Relaxed surfaces of Mn5B3 (I4/mcm)

Miller indices refer to the conventional cell with roughly a = 5.4 Å, c = 9.9 Å. A slab's termination, or an adsorbate's site, needn't be the most stable one. Unless it was free, the lattice is the bulk crystal's, which may come from another functional.

A (001) slab (36 B and 60 Mn atoms, net moment 115.5 μB), relaxed in r2SCAN:
96
Lattice="7.5969 0 0 0 7.5969 0 0 0 29.4347" pbc="T T F"
B 0 0 7.537
B 3.798 0 7.537
Mn 1.899 3.257 8.075
Mn 5.698 4.34 8.075
Mn 1.899 0.527 8.182
Mn 4.362 1.864 8.178
Mn 7.033 1.864 8.178
Mn 0.564 5.733 8.178
Mn 3.235 5.733 8.178
Mn 5.698 7.07 8.182
B 1.007 1.908 9.648
B 2.791 1.908 9.648
B 5.698 2.789 9.649
Mn 0 3.798 9.64
Mn 3.798 3.798 9.64
B 1.899 4.808 9.649
B 4.806 5.689 9.648
B 6.59 5.689 9.648
Mn 0 0 9.734
Mn 3.798 0 9.734
B 5.698 0.999 9.685
B 1.899 6.597 9.685
Mn 1.899 0.6 11.118
Mn 4.386 1.91 11.113
Mn 7.009 1.91 11.113
Mn 1.899 3.215 11.096
Mn 5.698 4.382 11.096
Mn 0.588 5.686 11.113
Mn 3.211 5.686 11.113
Mn 5.698 6.997 11.118
B 0 0 12.194
B 3.798 0 12.194
B 0 3.798 12.188
B 3.798 3.798 12.188
Mn 5.698 0.599 13.255
Mn 0.595 1.904 13.257
Mn 3.203 1.904 13.257
Mn 5.698 3.208 13.257
Mn 1.899 4.389 13.257
Mn 4.394 5.693 13.257
Mn 7.002 5.693 13.257
Mn 1.899 6.998 13.255
Mn 0 0 14.713
Mn 3.798 0 14.713
B 1.899 0.997 14.715
B 4.796 1.899 14.717
B 6.599 1.899 14.717
B 1.899 2.801 14.719
Mn 0 3.798 14.721
Mn 3.798 3.798 14.721
B 5.698 4.796 14.719
B 0.998 5.698 14.717
B 2.8 5.698 14.717
B 5.698 6.6 14.715
Mn 5.698 0.591 16.178
Mn 0.595 1.894 16.177
Mn 3.203 1.894 16.177
Mn 5.698 3.2 16.18
Mn 1.899 4.397 16.18
Mn 4.394 5.703 16.177
Mn 7.002 5.703 16.177
Mn 1.899 7.006 16.178
B 0 0 17.247
B 3.798 0 17.247
B 0 3.798 17.241
B 3.798 3.798 17.241
Mn 1.899 0.583 18.339
Mn 4.386 1.888 18.322
Mn 7.009 1.888 18.322
Mn 1.899 3.198 18.317
Mn 5.698 4.398 18.317
Mn 0.588 5.709 18.322
Mn 3.211 5.709 18.322
Mn 5.698 7.014 18.339
B 5.698 2.799 19.75
Mn 0 3.798 19.701
Mn 3.798 3.798 19.701
B 1.899 4.798 19.75
Mn 0 0 19.795
Mn 3.798 0 19.795
B 5.698 1.009 19.786
B 1.007 1.891 19.786
B 2.791 1.891 19.786
B 4.806 5.706 19.786
B 6.59 5.706 19.786
B 1.899 6.587 19.786
Mn 4.362 1.934 21.257
Mn 7.033 1.934 21.257
Mn 1.899 3.272 21.253
Mn 5.698 4.325 21.253
Mn 0.564 5.663 21.257
Mn 3.235 5.663 21.257
Mn 1.899 0.541 21.36
Mn 5.698 7.056 21.36
B 0 3.798 21.898
B 3.798 3.798 21.898

A (001) slab (18 B and 30 Mn atoms, net moment 58.4 μB), relaxed in r2SCAN with the first 16 atoms held:
48
Lattice="5.3718 0 0 0 5.3718 0 0 0 28.3686" pbc="T T F"
B 0 0 12.192
B 2.686 2.686 12.192
Mn 1.764 0.922 13.258
Mn 4.45 1.764 13.258
Mn 0.922 3.608 13.258
Mn 3.608 4.45 13.258
Mn 0 0 14.717
B 3.323 0.637 14.717
B 0.637 2.048 14.717
Mn 2.686 2.686 14.717
B 4.734 3.323 14.717
B 2.048 4.734 14.717
Mn 1.764 0.922 16.177
Mn 4.45 1.764 16.177
Mn 0.922 3.608 16.177
Mn 3.608 4.45 16.177
B 0 0 7.555
B 2.686 2.686 7.555
Mn 3.654 0.968 8.152
Mn 0.968 1.718 8.152
Mn 4.404 3.654 8.152
Mn 1.718 4.404 8.152
Mn 0 0 9.739
B 2.057 0.629 9.659
B 4.743 2.057 9.659
Mn 2.686 2.686 9.739
B 0.629 3.315 9.659
B 3.315 4.743 9.659
Mn 3.612 0.926 11.114
Mn 0.926 1.76 11.114
Mn 4.446 3.612 11.114
Mn 1.76 4.446 11.114
B 0 0 17.244
B 2.686 2.686 17.244
Mn 3.612 0.926 18.321
Mn 0.926 1.76 18.321
Mn 4.445 3.612 18.321
Mn 1.76 4.445 18.321
Mn 0 0 19.766
B 2.054 0.632 19.763
B 4.74 2.054 19.763
Mn 2.686 2.686 19.766
B 0.632 3.318 19.763
B 3.318 4.74 19.763
Mn 3.638 0.952 21.289
Mn 0.952 1.734 21.289
Mn 4.42 3.638 21.289
Mn 1.734 4.42 21.289

A (102) slab (36 B and 60 Mn atoms, net moment 109 μB), relaxed in r2SCAN:
96
Lattice="5.3718 0 0 0 14.7478 0 0 0 24.3534" pbc="T T F"
B 0.656 2.008 7.076
Mn 4.405 7.121 7.109
B 4.716 9.382 7.076
Mn 0.967 14.495 7.109
Mn 1.719 3.887 7.273
Mn 3.653 11.261 7.273
Mn 2.724 1.585 7.386
Mn 2.648 8.959 7.386
Mn 1.694 6.596 7.709
Mn 3.678 13.97 7.709
B 4.833 1.096 7.869
B 5.356 5.326 7.855
B 0.539 8.47 7.869
B 0.015 12.7 7.855
Mn 4.516 3.27 7.953
Mn 0.856 10.644 7.953
B 2.084 0.018 8.983
B 3.288 7.392 8.983
Mn 3.586 5.303 9.051
Mn 1.786 12.677 9.051
Mn 0.983 1.852 9.252
Mn 4.388 9.226 9.252
B 2.725 3.307 9.432
Mn 5.353 6.955 9.41
B 2.646 10.681 9.432
Mn 0.019 14.328 9.41
Mn 0.95 4.631 9.586
Mn 4.422 12.005 9.586
Mn 3.644 1.253 9.74
Mn 1.728 8.627 9.74
B 2.028 6.493 9.875
B 3.344 13.867 9.875
Mn 4.462 3.294 10.822
B 4.741 5.44 10.828
Mn 0.91 10.668 10.822
B 0.631 12.814 10.828
Mn 3.604 7.259 11.108
Mn 1.768 14.632 11.108
B 0 1.281 11.233
B 0 8.654 11.233
Mn 2.693 4.971 11.27
Mn 2.679 12.345 11.27
Mn 1.765 2.697 11.395
Mn 3.607 10.071 11.395
B 0.643 4.506 11.702
Mn 0.921 6.642 11.686
B 4.729 11.88 11.702
Mn 4.451 14.016 11.686
Mn 3.607 1.33 12.668
B 3.329 3.466 12.651
Mn 1.765 8.704 12.668
B 2.043 10.84 12.651
Mn 4.451 5.275 12.958
Mn 0.921 12.649 12.958
Mn 0.007 3.001 13.083
B 2.686 6.692 13.12
Mn 5.365 10.375 13.083
B 2.686 14.066 13.12
Mn 0.918 0.714 13.246
Mn 4.454 8.088 13.246
B 2.055 2.532 13.525
Mn 1.776 4.678 13.531
B 3.316 9.906 13.525
Mn 3.596 12.052 13.531
B 4.713 1.48 14.479
B 0.658 8.854 14.479
Mn 0.958 6.72 14.614
Mn 4.414 14.094 14.614
Mn 3.636 3.342 14.767
Mn 1.736 10.716 14.767
Mn 2.667 1.018 14.943
B 0.039 4.665 14.921
Mn 2.705 8.392 14.943
B 5.332 12.039 14.921
Mn 3.669 6.12 15.101
Mn 1.702 13.494 15.101
Mn 0.9 2.669 15.303
Mn 4.472 10.043 15.303
B 0.602 0.581 15.37
B 4.77 7.955 15.37
Mn 1.83 4.702 16.4
Mn 3.542 12.076 16.4
B 2.671 2.647 16.499
B 2.147 6.876 16.485
B 2.701 10.021 16.499
B 3.225 14.25 16.485
Mn 4.38 1.377 16.644
Mn 0.992 8.751 16.644
Mn 0.038 6.388 16.967
Mn 5.334 13.762 16.967
Mn 4.405 4.086 17.081
Mn 0.967 11.46 17.081
Mn 1.719 0.851 17.245
Mn 3.653 8.225 17.245
B 3.342 5.965 17.278
B 2.03 13.339 17.278

A (213) slab (36 B and 60 Mn atoms, net moment 105.3 μB), relaxed in r2SCAN with the first 35 atoms held:
96
Lattice="6.3203 0 0 2.2828 11.7928 0 0 0 25.5255" pbc="T T F"
Mn 1.755 5.778 10.563
B 3.773 1.716 11.051
Mn 4.063 10.188 11.075
B 0.613 2.681 11.308
Mn 5.767 6.188 11.335
B 2.354 11.489 11.259
Mn 2.564 3.594 11.381
Mn 3.279 7.51 11.439
Mn 8.075 9.448 11.54
Mn 6.55 11.387 11.641
Mn 1.78 0.915 11.746
Mn 4.983 3.509 11.7
B 6.934 4.423 11.772
B 7.475 7.408 11.822
B 3.773 5.387 12.029
Mn 5.767 8.708 12.006
Mn 5.792 1.326 12.518
Mn 1.78 5.736 13.03
B 3.773 9.057 13.007
B 6.392 7.037 13.215
Mn 3.484 1.736 13.291
B 6.934 10.021 13.264
Mn 2.564 10.935 13.337
Mn 0.996 3.058 13.395
Mn 5.792 4.996 13.496
Mn 4.268 6.935 13.597
Mn 1.78 8.256 13.702
Mn 4.983 10.85 13.655
B 6.934 11.764 13.728
B 5.193 2.956 13.778
B 1.491 0.935 13.985
Mn 3.484 4.256 13.962
Mn 5.792 8.667 14.474
Mn 5.817 1.284 14.986
B 1.491 4.605 14.963
Mn 6.342 7.328 7.12
B 4.697 8.651 7.341
Mn 1.749 3.234 7.376
Mn 5.561 4.561 7.418
Mn 3.97 6.575 7.355
B 2.116 10.661 7.419
B 5.238 11.59 7.445
Mn 4.887 0.676 7.462
Mn 2.486 8.583 7.66
Mn 1.029 0.585 7.841
B 2.922 1.468 7.808
Mn 6.35 9.861 7.767
B 3.404 4.516 7.867
Mn 1.736 5.8 8.165
B 6.21 2.432 8.259
Mn 4.005 10.223 8.477
Mn 4.064 2.816 8.962
B 6.125 6.165 9.142
B 2.39 4.136 9.298
B 2.876 7.153 9.347
Mn 4.836 7.999 9.398
Mn 8.009 10.641 9.449
Mn 3.269 0.16 9.514
Mn 1.77 2.106 9.578
Mn 6.552 4.045 9.683
Mn 4.072 5.4 9.721
Mn 7.265 7.974 9.735
B 2.904 8.886 9.799
B 1.163 0.044 9.888
Mn 5.757 1.357 10.069
B 6.037 9.824 10.055
B 4.101 2.601 15.151
B 4.638 5.557 15.24
Mn 6.593 6.466 15.298
Mn 3.473 9.042 15.321
Mn 7.296 10.41 15.357
Mn 3.487 0.546 15.461
Mn 1.996 2.489 15.524
Mn 5.85 3.802 15.585
Mn 2.702 6.435 15.634
B 4.672 7.291 15.694
B 5.154 10.304 15.745
B 7.72 8.273 15.873
Mn 3.482 11.616 15.999
Mn 3.548 4.213 16.56
B 5.443 0.213 16.849
Mn 5.813 8.654 16.88
Mn 4.251 2.054 17.192
Mn 1.203 4.581 17.243
B 4.126 9.924 17.196
B 2.349 1.182 17.271
Mn 5.066 5.851 17.377
Mn 6.7 2.019 17.541
B 2.296 2.862 17.601
B 5.443 3.77 17.62
Mn 1.914 9.753 17.565
Mn 5.847 11.185 17.648
B 2.852 5.78 17.697
Mn 3.576 7.85 17.683
Mn 7.512 7.091 17.912
Mn 3.292 11.589 18.556

A (112) slab (24 B and 40 Mn atoms, net moment 70.3 μB), relaxed in r2SCAN with the first 22 atoms held:
64
Lattice="6.3203 0 0 0 7.5969 0 0 0 25.868" pbc="T T F"
B 4.637 1.899 11.061
Mn 0.025 0.595 11.218
Mn 0.025 3.203 11.218
Mn 2.513 1.899 11.457
Mn 4.037 0 11.859
Mn 4.037 3.798 11.859
Mn 5.562 5.698 12.26
Mn 1.729 4.394 12.499
Mn 1.729 7.001 12.499
B 3.438 5.698 12.656
Mn 4.846 1.899 13.212
B 6.056 0 13.377
B 2.896 0.998 13.377
B 2.896 2.801 13.377
B 6.056 3.798 13.377
Mn 0.946 1.899 13.542
B 2.354 5.698 14.097
Mn 4.063 4.394 14.254
Mn 4.063 7.001 14.254
Mn 0.23 5.698 14.493
Mn 1.755 0 14.895
Mn 1.755 3.798 14.895
Mn 3.103 1.899 7.159
B 1.163 1.055 7.342
B 1.163 2.744 7.342
Mn 5.561 1.899 7.517
B 4.383 0.106 7.572
B 4.383 3.692 7.572
Mn 2.293 4.354 8.081
B 0.657 5.698 8.072
Mn 2.293 7.042 8.081
Mn 4.726 5.698 8.291
Mn 6.28 3.838 8.688
Mn 6.28 7.558 8.688
Mn 1.504 1.899 9.285
Mn 3.971 0.604 9.53
Mn 3.971 3.195 9.53
B 5.716 1.899 9.634
Mn 0.808 5.698 10.202
B 2.024 3.811 10.344
B 5.179 4.794 10.307
B 5.179 6.601 10.307
B 2.024 7.584 10.344
Mn 3.234 5.698 10.498
Mn 3.279 1.899 15.289
Mn 5.754 0.572 15.624
Mn 5.754 3.227 15.624
B 1.121 1.899 15.69
Mn 2.557 5.698 16.246
B 3.699 3.814 16.374
B 0.629 4.815 16.432
B 0.629 6.581 16.432
B 3.699 7.581 16.374
Mn 4.998 5.698 16.632
Mn 1.776 0.584 17.209
B 0.099 1.899 17.19
Mn 1.776 3.214 17.209
Mn 4.178 1.899 17.625
Mn 5.831 0.064 18.221
Mn 5.831 3.735 18.221
Mn 1.024 5.698 18.443
Mn 3.472 4.418 18.632
Mn 3.472 6.977 18.632
B 5.135 5.698 18.839

A (103) slab (24 B and 40 Mn atoms, net moment 75.2 μB), relaxed in r2SCAN with the first 23 atoms held:
64
Lattice="5.3718 0 0 -2.6859 9.5103 0 0 0 25.7608" pbc="T T F"
Mn 3.608 5.361 11.04
B 0.637 2.551 11.079
Mn 0.922 8.769 11.42
Mn 0.922 4.647 11.487
B 0 6.708 11.454
B 3.323 1.355 11.828
Mn -1.764 8.055 11.867
Mn 0 0.815 12.167
B 2.048 0.275 12.506
Mn 4.45 3.085 12.467
Mn 1.764 6.493 12.847
Mn 1.764 2.372 12.914
B 2.686 4.432 12.88
Mn -0.922 5.78 13.294
B 2.048 8.59 13.255
Mn 0 8.05 13.594
Mn 3.608 0.809 13.893
B -2.048 7.51 13.932
Mn 0.922 0.096 14.341
B 0 2.157 14.307
Mn 0.922 4.218 14.273
Mn 3.608 3.504 14.721
B 0.637 6.314 14.682
Mn -0.964 6.097 7.107
Mn 1.709 5.394 7.535
B -0.651 8.262 7.523
Mn 2.654 7.768 7.757
Mn 0.955 0.535 8.056
B 0.56 7.205 8.105
Mn 3.635 3.713 8.518
Mn 0.859 9.304 8.591
B 2.684 1.811 8.888
Mn 0.972 3.092 8.99
B 3.322 5.883 8.973
Mn -0.002 5.397 9.298
B 2.05 4.84 9.647
Mn -0.98 7.65 9.599
Mn 1.737 6.958 9.973
B 2.647 9.036 10.041
Mn 4.465 1.557 10.05
B -0.617 3.646 10.395
Mn 1.738 0.788 10.454
Mn 2.689 3.091 10.747
Mn 2.69 5.769 15.007
Mn 1.734 8.073 15.318
B -0.619 5.221 15.353
Mn -0.91 7.305 15.707
B -0.04 9.338 15.71
Mn 1.738 1.902 15.797
B 2.058 4.032 16.114
Mn 4.395 1.211 16.164
Mn -0.002 3.44 16.404
B 3.318 2.976 16.798
Mn 0.959 5.747 16.784
B 2.685 7.021 16.863
Mn 3.665 5.147 17.238
Mn -1.828 9.066 17.174
B 0.565 1.66 17.659
Mn 0.982 8.29 17.772
Mn 2.667 1.085 18.021
Mn 1.709 3.462 18.208
B 0.022 4.623 18.243
B 4.733 0.612 18.25
Mn 4.447 2.82 18.642

A (114) slab (30 B and 50 Mn atoms, net moment 86.9 μB), relaxed in r2SCAN with the first 26 atoms held:
80
Lattice="7.5969 0 0 3.7984 9.1231 0 0 0 24.6304" pbc="T T F"
Mn 3.203 2.39 10.459
Mn 8.192 2.39 10.459
B 9.496 8.292 10.847
Mn 5.698 5.648 10.853
Mn 5.698 1.304 11.181
B 4.796 7.542 11.346
B 6.599 7.542 11.346
Mn 9.496 4.656 11.512
Mn 1.899 0.312 11.84
B 9.496 6.791 11.846
Mn 4.394 3.57 12.234
Mn 7.001 3.57 12.234
B 3.798 1.399 12.398
B 7.597 1.399 12.398
Mn 3.798 5.96 12.398
Mn 7.597 5.96 12.398
Mn 8.192 8.35 12.562
Mn 10.8 8.35 12.562
Mn 1.899 2.485 12.956
B 5.698 5.129 12.951
Mn 5.698 7.264 13.284
B 2.801 4.379 13.45
B 8.595 4.379 13.45
Mn 5.698 1.493 13.616
B 5.698 3.628 13.949
Mn 9.496 6.273 13.943
Mn 5.698 1.865 7.18
B 2.727 4.899 7.249
B 8.668 4.899 7.249
B 5.698 4.114 7.657
Mn 9.496 6.754 7.662
Mn 0.534 0.667 7.992
Mn 3.264 0.667 7.992
Mn 3.766 3.206 8.002
Mn 7.629 3.206 8.002
Mn 4.36 5.598 8.286
Mn 7.036 5.598 8.286
B 3.715 7.796 8.47
B 7.681 7.796 8.47
B 1.899 2.307 8.709
Mn 9.496 8.896 8.88
Mn 1.899 4.428 9.138
B 4.796 1.632 9.223
B 6.599 1.632 9.223
Mn 5.698 7.798 9.309
B 1.899 0.815 9.716
Mn 5.698 3.502 9.73
Mn 3.198 6.706 10.177
Mn 8.197 6.706 10.177
Mn 0.01 0.009 10.314
Mn 3.789 0.009 10.314
B 3.813 4.597 10.344
B 7.582 4.597 10.344
Mn 0.577 0.376 14.429
Mn 3.221 0.376 14.429
B 3.781 7.313 14.439
B 7.615 7.313 14.439
Mn 3.789 2.781 14.489
Mn 7.606 2.781 14.489
Mn 4.406 5.215 14.629
Mn 6.989 5.215 14.629
B 1.899 1.96 15.098
Mn 9.496 8.418 15.127
Mn 1.899 4.102 15.48
B 4.816 1.185 15.579
B 6.579 1.185 15.579
Mn 5.698 7.432 15.704
Mn 5.698 3.04 15.943
B 1.899 0.494 16.147
B 3.873 4.115 16.329
B 7.522 4.115 16.329
Mn 3.158 6.296 16.444
Mn 8.237 6.296 16.444
Mn 3.273 2.119 16.81
Mn 8.122 2.119 16.81
Mn 3.868 8.64 16.857
Mn 7.527 8.64 16.857
Mn 5.698 5.262 17.085
B 9.496 7.768 17.241
Mn 5.698 0.888 17.615

A (105) slab (36 B and 60 Mn atoms, net moment 116.6 μB), relaxed in r2SCAN with the first 41 atoms held:
96
Lattice="5.3718 0 0 -2.6859 14.3482 0 0 0 27.142" pbc="T T F"
B 0.637 0.446 11.243
Mn -1.764 10.712 11.219
B 2.686 6.96 11.491
B 0.637 13.474 11.74
Mn 3.608 3.208 11.764
Mn 1.764 8.987 11.868
Mn 2.686 12.877 11.964
Mn 0.922 2.42 12.06
Mn -0.922 8.198 12.165
B -0.637 12.281 12.189
B 0 4.446 12.437
Mn 4.45 0.694 12.709
B 2.048 10.96 12.685
Mn 0.922 6.473 12.814
Mn 0 10.363 12.91
Mn -0.922 14.254 13.006
Mn 3.608 5.685 13.11
B 3.323 9.767 13.134
B 2.686 1.932 13.383
B 0.637 8.446 13.631
Mn 0.922 12.528 13.655
Mn 1.764 3.959 13.759
Mn 2.686 7.849 13.855
Mn -1.764 11.74 13.951
Mn 4.45 3.171 14.056
B -0.637 7.253 14.08
B 2.686 13.767 14.328
B 2.048 5.932 14.577
Mn 1.764 10.014 14.601
Mn 0.922 1.445 14.705
Mn 0 5.335 14.801
Mn -0.922 9.226 14.897
Mn 3.608 0.657 15.001
B 3.323 4.739 15.025
B 0 11.253 15.274
B 0.637 3.418 15.522
Mn 0.922 7.5 15.546
Mn 2.686 2.822 15.747
Mn -0.922 13.279 15.651
Mn 3.608 6.712 15.843
Mn 1.764 12.491 15.947
Mn 3.66 7.25 7.099
Mn 0.973 6.485 7.386
B 3.33 9.293 7.946
Mn 4.444 4.699 8.023
Mn 0.027 8.765 8.086
Mn 1.725 3.962 8.312
B 2.124 8.14 8.31
Mn -0.96 10.929 8.821
B -0.628 6.695 8.914
Mn 3.639 2.15 8.989
Mn 2.694 6.136 9.118
Mn 1.819 10.096 9.196
Mn 0.958 1.397 9.254
B 0.637 5.53 9.358
B 3.321 4.179 9.836
Mn 3.658 8.279 9.862
B 2.681 12.009 9.879
Mn 1.727 13.929 9.929
Mn 0.002 3.574 10.073
Mn 0.954 7.527 10.091
B 2.054 2.98 10.295
Mn -0.964 13.221 10.253
B 0.03 9.54 10.581
B 4.737 1.628 10.787
Mn -0.917 5.735 10.802
Mn 2.684 1.047 11.02
Mn 0.905 11.515 10.986
Mn 1.761 4.952 11.086
B 4.738 2.244 15.986
B 2.722 8.686 16.189
B 2.058 0.901 16.479
Mn 1.729 4.968 16.544
Mn 0 0.28 16.623
Mn -1.732 10.697 16.681
Mn 4.389 4.293 16.887
B 0.006 6.191 16.884
Mn 0.982 9.954 16.905
B 0.631 14.061 16.92
B -2.044 12.712 17.399
Mn 0.955 2.441 17.512
Mn -0.844 8.136 17.598
Mn 0.012 12.083 17.572
Mn 3.648 1.754 17.795
B 2.649 3.579 17.764
B 2.072 11.547 17.87
Mn 1.725 7.262 17.993
Mn -0.963 14.268 18.439
B -0.55 10.102 18.459
B 0.004 1.03 18.671
Mn 2.723 9.465 18.703
Mn 1.736 13.557 18.691
B 0.658 8.957 18.835
Mn -1.683 11.763 19.358
B 0.027 12.881 19.608
Mn 0.948 11.03 19.658
